Relaxed surfaces of HgAg2BaF6 (Cmmm)

Miller indices refer to the conventional cell with roughly a = 7.9 Å, b = 11.6 Å, c = 4.1 Å. A slab's termination, or an adsorbate's site, needn't be the most stable one. Unless it was free, the lattice is the bulk crystal's, which may come from another functional.

A (021) slab (8 Ag, 4 Ba, 24 F and 4 Hg atoms), relaxed in r2SCAN with the first 20 atoms held:
40
Lattice="8.0095 0 0 -4.0047 7.0287 0 0 0 27.4503" pbc="T T F"
F -1.671 3.547 11.233
F 1.671 3.547 11.233
F 0 6.913 11.34
Hg 0 2.4 12.059
Ba 4.005 2.4 12.059
Ag -2.002 5.915 12.059
Ag 2.002 5.915 12.059
F 4.005 4.916 12.778
F 1.671 1.254 12.884
F 6.338 1.254 12.884
F -1.671 5.947 14.566
F 1.671 5.947 14.566
F 4.005 2.284 14.673
Ag 2.002 1.286 15.392
Ag 6.007 1.286 15.392
Hg 0 4.8 15.392
Ba 4.005 4.8 15.392
F 0 0.288 16.111
F -1.671 3.654 16.217
F 1.671 3.654 16.217
F 1.781 1.193 7.984
F 6.228 1.193 7.984
F 0 4.438 8.158
Hg 0 0.162 8.688
Ba 0 6.932 8.739
Ag -1.972 3.516 8.806
Ag 1.972 3.516 8.806
F 4.005 2.508 9.411
F -2.392 5.927 9.545
F 2.392 5.927 9.545
F 2.392 1.274 17.905
F 5.617 1.274 17.905
F 4.005 4.693 18.039
Ag -1.972 3.685 18.644
Ag 1.972 3.685 18.644
Ba 0 0.269 18.711
Hg 4.005 0.01 18.762
F 0 2.762 19.293
F -1.781 6.007 19.467
F 1.781 6.007 19.467

A (041) slab (10 Ag, 5 Ba, 30 F and 5 Hg atoms), relaxed in r2SCAN with the first 16 atoms held:
50
Lattice="8.0095 0 0 -4.0047 10.0006 0 0 0 27.5128" pbc="T T F"
F 2.334 2.447 12.574
F 5.676 2.447 12.574
F -2.334 7.433 12.596
F 2.334 7.433 12.596
Ag -2.002 9.94 12.585
Ag 2.002 9.94 12.585
F 0 9.239 13.596
Ba 0 6.627 13.756
Hg 4.005 6.627 13.756
F 0 4.015 13.917
F 1.671 0.806 14.938
F 6.338 0.806 14.938
Ag 2.002 3.313 14.928
Ag 6.007 3.313 14.928
F 2.334 5.821 14.917
F 5.676 5.821 14.917
F 5.312 0.425 8.03
F -1.978 9.491 8.219
Ag 5.444 2.436 8.793
F -0.258 2.075 9.08
Hg -0.244 8.904 9.1
Ba 3.609 9.579 9.06
F 4.448 7.212 9.607
F 1.543 7.993 9.597
F 5.724 4.15 10.129
F 2.432 3.886 10.202
Ag -1.672 6.541 10.281
Ag 2.613 6.095 10.598
F 4.083 0.405 10.873
Hg 4.02 2.705 11.165
F 0.1 5.778 11.234
Ba 0.061 3.114 11.392
F 0.001 0.379 11.481
F 4.005 2.874 16.032
Ba 4.065 0.139 16.12
Hg 0.016 0.548 16.348
F 0.1 7.475 16.278
F 0.078 2.848 16.64
Ag 2.613 7.159 16.915
Ag -1.672 6.712 17.232
F 2.432 9.368 17.311
F -2.286 9.103 17.384
F 1.543 5.261 17.916
F 4.448 6.042 17.906
F 3.746 1.178 18.432
Hg -0.244 4.35 18.413
Ba 3.609 3.674 18.453
Ag 1.439 0.817 18.72
F 6.031 3.763 19.294
F 1.307 2.828 19.482

A (110) slab (8 Ag, 4 Ba, 24 F and 4 Hg atoms), relaxed in r2SCAN with the first 18 atoms held:
40
Lattice="4.1073 0 0 0 13.9386 0 0 0 28.9101" pbc="T T F"
Ag 2.054 1.118 12.275
Hg 0 4.602 12.275
Ag 2.054 8.087 12.275
Hg 0 11.572 12.275
F 0 2.486 12.831
F 0 9.455 12.831
F 0 4.798 14.455
F 0 11.768 14.455
F 2.054 0.974 14.621
F 2.054 7.943 14.621
Ba 0 2.301 15.553
Ag 2.054 5.786 15.553
Ba 0 9.27 15.553
Ag 2.054 12.755 15.553
F 2.054 3.628 16.485
F 2.054 10.598 16.485
F 0 6.773 16.651
F 0 13.743 16.651
F 1.658 12.553 8.146
F 3.898 9.382 8.246
F 1.864 5.464 8.279
Ag 1.848 10.269 8.784
Ba 3.93 6.922 9.014
Ag 1.805 3.419 9.145
Ba 3.717 13.478 9.266
F 1.739 1.261 9.67
F 1.885 8.118 10.014
F 3.846 4.282 10.108
F 2.121 11.828 10.969
F 4.069 6.671 11.675
F 0.006 13.72 11.804
F 3.24 1.833 18.198
F 0.042 9.225 18.275
Hg 2.436 13.872 18.29
Ag 2.798 4.306 18.535
Hg 0.096 7.043 18.913
Ag 2.119 10.117 18.872
F 1.399 12.355 19.116
F 0.715 4.919 19.279
F 2.176 7.645 19.631

A (001) slab (6 Ag, 3 Ba, 18 F and 3 Hg atoms), relaxed in r2SCAN with the first 10 atoms held:
30
Lattice="6.9693 0 0 -2.3668 6.5551 0 0 0 26.0683" pbc="T T F"
Ag 3.485 0 12.007
F 3.628 2.346 12.007
Ag -1.183 3.278 12.007
F 0.974 4.209 12.007
Hg 0 0 14.061
F 2.117 0.556 14.061
F -0.196 2.18 14.061
Ba 2.301 3.278 14.061
F 4.798 4.375 14.061
F 2.486 5.999 14.061
F 3.892 2.16 8.004
F 0.71 4.395 8.004
Ag 3.485 0 8.096
Ag -1.183 3.278 8.096
Ba 2.301 3.278 9.864
F 2.098 0.593 10.038
F -0.155 2.174 10.038
F 4.757 4.381 10.038
F 2.505 5.962 10.038
Hg 0 0 10.113
Ag 3.485 0 16.121
Ag -1.183 3.278 16.121
F 3.576 2.383 16.151
F 1.027 4.172 16.151
Hg 0 0 18.045
F 2.099 0.629 18.077
F -0.121 2.187 18.077
Ba 2.301 3.278 18.128
F 4.724 4.368 18.077
F 2.504 5.926 18.077
